Relaxed crystal structures

Tm2Pd2Pb (P4/mbm), relaxed in r2SCAN:
{"group": "P4/mbm", "cell": {"a": 7.766, "c": 3.567}, "sites": [["Tm", "4g", 0.1706, 0.6706, 0], ["Pd", "4h", 0.3741, 0.8741, 0.5], ["Pb", "2b", 0, 0, 0.5]]}

Tm5Pd2Pb (I4/mcm), relaxed in r2SCAN:
{"group": "I4/mcm", "cell": {"a": 7.704, "c": 13.315}, "sites": [["Tm", "4c", 0, 0, 0], ["Tm", "16l", 0.1552, 0.6552, 0.1407], ["Pd", "8h", 0.3639, 0.8639, 0], ["Pb", "4a", 0, 0, 0.25]]}

Tm5Pd2Tl (I4/mcm), relaxed in r2SCAN:
{"group": "I4/mcm", "cell": {"a": 7.714, "c": 13.192}, "sites": [["Tm", "4c", 0, 0, 0], ["Tm", "16l", 0.1566, 0.6566, 0.141], ["Pd", "8h", 0.3645, 0.8645, 0], ["Tl", "4a", 0, 0, 0.25]]}

TmPdIn (P-62m), relaxed in r2SCAN:
{"group": "P-62m", "cell": {"a": 7.677, "c": 3.706}, "sites": [["Tm", "3g", 0.5928, 0, 0.5], ["In", "3f", 0.2628, 0, 0], ["Pd", "2c", "1/3", "2/3", 0], ["Pd", "1b", 0, 0, 0.5]]}

CaTm4Pd2Pb (I4/mcm), relaxed in r2SCAN:
{"group": "I4/mcm", "cell": {"a": 7.745, "c": 13.349}, "sites": [["Ca", "4c", 0, 0, 0], ["Tm", "16l", 0.1552, 0.6552, 0.141], ["Pd", "8h", 0.3676, 0.8676, 0], ["Pb", "4a", 0, 0, 0.25]]}

Tm5Pd2Cd (I4/mcm), relaxed in r2SCAN:
{"group": "I4/mcm", "cell": {"a": 7.71, "c": 13.163}, "sites": [["Tm", "4c", 0, 0, 0], ["Tm", "16l", 0.1586, 0.6586, 0.1405], ["Pd", "8h", 0.3645, 0.8645, 0], ["Cd", "4a", 0, 0, 0.25]]}

Tm3Y2Pd2Tl (I-42m), relaxed in r2SCAN:
{"group": "I-42m", "cell": {"a": 7.735, "c": 13.468}, "sites": [["Y", "8i", 0.1616, 0.1616, 0.1079], ["Tm", "8i", 0.1566, 0.1566, 0.388], ["Tm", "4d", 0, 0.5, 0.25], ["Pd", "8i", 0.3655, 0.3655, 0.2503], ["Tl", "4c", 0, 0.5, 0]]}

Dy2Tm3Pd2Tl (I-42m), relaxed in r2SCAN:
{"group": "I-42m", "cell": {"a": 7.733, "c": 13.367}, "sites": [["Dy", "8i", 0.1603, 0.1603, 0.1092], ["Tm", "8i", 0.1568, 0.1568, 0.3892], ["Tm", "4d", 0, 0.5, 0.25], ["Pd", "8i", 0.3655, 0.3655, 0.2502], ["Tl", "4c", 0, 0.5, 0]]}

Tm5Pd2Tl (Cmcm), relaxed in r2SCAN:
{"group": "Cmcm", "cell": {"a": 14.873, "b": 8.41, "c": 6.272}, "sites": [["Tm", "8e", 0.3244, 0, 0], ["Tm", "4c", 0, 0.2307, 0.25], ["Tm", "8g", 0.1254, 0.8828, 0.25], ["Tl", "4c", 0, 0.5946, 0.25], ["Pd", "8g", 0.3006, 0.6988, 0.25]]}

Tm5Pd2Tl (P4/mmm), relaxed in r2SCAN:
{"group": "P4/mmm", "cell": {"a": 3.498, "c": 15.853}, "sites": [["Tl", "1a", 0, 0, 0], ["Tm", "2h", 0.5, 0.5, 0.1323], ["Tm", "2g", 0, 0, 0.2898], ["Pd", "2h", 0.5, 0.5, 0.3953], ["Tm", "1b", 0, 0, 0.5]]}
